Relaxed structures: PbHfO3/PbZr0.5Hf0.5O3 on PbHfO3(001)

Each layer is strained to the substrate's lattice, and an alloy is one ordered cell. In a superlattice, the layers' middles were held while the interfaces relaxed.

Bulk PbZr0.5Hf0.5O3, strained in its (001) plane, started from a⁻a⁻c⁺ tilts (PbZr0.5Hf0.5O3), relaxed in r2SCAN:
{"group": "P2_1/c", "cell": {"a": 5.814, "b": 5.814, "c": 10.099, "beta": 125.14}, "sites": [["Hf", "2d", 0.5, 0, 0.5], ["O", "4e", 0.1844, 0.0078, 0.251], ["O", "4e", 0.2529, 0.7159, 0.0353], ["O", "4e", 0.3198, 0.2174, 0.035], ["Pb", "4e", 0.2556, 0.0133, 0.7503], ["Zr", "2a", 0, 0, 0]]}

Bulk PbZr0.5Hf0.5O3, strained in its (001) plane, started from a⁻a⁻c⁻ tilts (PbZr0.5Hf0.5O3), relaxed in r2SCAN:
{"group": "P-1", "cell": {"a": 5.814, "b": 5.814, "c": 5.825, "alpha": 119.72, "beta": 119.8, "gamma": 90.0}, "sites": [["Hf", "1e", 0.5, 0.5, 0], ["O", "2i", 0.2064, 0.2967, 0.0012], ["O", "2i", 0.2099, 0.292, 0.5021], ["O", "2i", 0.3228, 0.8209, 0.0661], ["Pb", "2i", 0.2337, 0.733, 0.4853], ["Zr", "1a", 0, 0, 0]]}

A superlattice of the two layers (18 Hf, 72 O, 24 Pb and 6 Zr atoms), relaxed in r2SCAN:
120
Lattice="5.814 0 0 0 5.814 0 -0.0064 0 49.4289" pbc="T T T"
Hf 2.903 2.914 -0.002
O 4.188 1.289 0.278
O 4.527 4.199 0.28
O 0.371 0.031 2.048
Pb 5.771 2.865 2.048
Pb 2.952 5.768 2.048
O 2.533 2.94 2.051
O 4.193 1.291 3.818
O 4.528 4.198 3.818
Hf 0 0.004 4.105
Hf 2.906 2.91 4.105
O 1.286 1.622 4.391
O 1.62 4.529 4.392
Pb 2.867 0.058 6.159
O 3.283 2.875 6.16
Pb 0.04 2.966 6.159
O 5.439 5.781 6.159
O 1.283 1.622 7.928
O 1.624 4.529 7.928
Hf 0 0 8.214
Hf 2.907 2.907 8.214
O 4.19 1.285 8.5
O 4.531 4.192 8.5
O 0.377 0.036 10.267
Pb 5.775 2.846 10.267
O 2.53 2.943 10.267
Pb 2.946 5.753 10.267
O 4.19 1.285 12.035
O 4.531 4.192 12.035
Hf 0 0 12.321
Hf 2.907 2.907 12.321
O 1.283 1.622 12.607
O 1.624 4.529 12.607
Pb 2.868 0.061 14.374
O 3.284 2.871 14.374
Pb 0.039 2.968 14.374
O 5.437 5.778 14.374
O 1.284 1.623 16.142
O 1.624 4.53 16.142
Hf 0.001 0.001 16.428
Hf 2.907 2.908 16.429
O 4.192 1.287 16.715
O 4.53 4.194 16.714
O 0.377 0.032 18.48
O 2.532 2.943 18.482
Pb 5.774 2.854 18.482
Pb 2.95 5.755 18.482
O 4.528 4.196 20.248
O 4.193 1.289 20.25
Hf 0.003 0.003 20.532
Hf 2.907 2.909 20.536
O 1.283 1.625 20.82
O 1.624 4.531 20.82
Pb 2.879 0.064 22.59
O 3.284 2.871 22.593
Pb 0.037 2.976 22.587
O 5.433 5.771 22.585
O 1.262 1.654 24.366
O 1.658 4.551 24.368
Hf 2.908 2.904 24.65
Zr 0.001 5.813 24.655
O 4.153 1.257 24.935
O 4.553 4.156 24.941
O 0.384 0.041 26.727
Pb 5.786 2.833 26.721
O 2.523 2.953 26.708
Pb 2.937 5.735 26.715
O 4.169 1.252 28.494
O 4.564 4.168 28.496
Hf -0.001 0 28.783
Zr 2.906 2.906 28.782
O 1.248 1.644 29.068
O 1.643 4.559 29.072
Pb 2.875 0.074 30.85
Pb 0.029 2.982 30.844
O 5.428 5.77 30.839
O 3.29 2.864 30.855
O 1.263 1.651 32.62
O 1.653 4.55 32.623
Zr -0.002 0 32.912
Hf 2.905 2.907 32.912
O 4.156 1.264 33.201
O 4.546 4.163 33.203
O 0.384 0.045 34.985
Pb 5.781 2.83 34.979
O 2.517 2.952 34.968
Pb 2.934 5.737 34.974
O 4.169 1.256 36.75
O 4.559 4.171 36.752
Hf -0.003 0 37.041
Zr 2.904 2.907 37.041
O 1.248 1.643 37.33
O 1.638 4.558 37.332
Pb 2.873 0.077 39.108
O 3.29 2.862 39.114
Pb 0.026 2.984 39.103
O 5.423 5.769 39.097
O 1.259 1.653 40.883
O 1.654 4.552 40.886
Zr -0.005 0 41.172
Hf 2.903 2.907 41.171
O 4.15 1.261 41.457
O 4.548 4.159 41.46
O 0.376 0.045 43.247
Pb 5.781 2.833 43.24
O 2.519 2.952 43.228
Pb 2.929 5.738 43.234
O 4.156 1.246 45.021
O 4.565 4.163 45.022
Hf 5.807 0.001 45.307
Zr 2.9 2.907 45.302
O 1.238 1.65 45.586
O 1.641 4.565 45.589
Pb 2.873 0.076 47.369
O 3.28 2.866 47.372
Pb 0.022 2.99 47.367
O 5.429 5.77 47.364
O 1.274 1.628 49.14
O 1.615 4.534 49.139
Hf -0.002 0.008 49.423
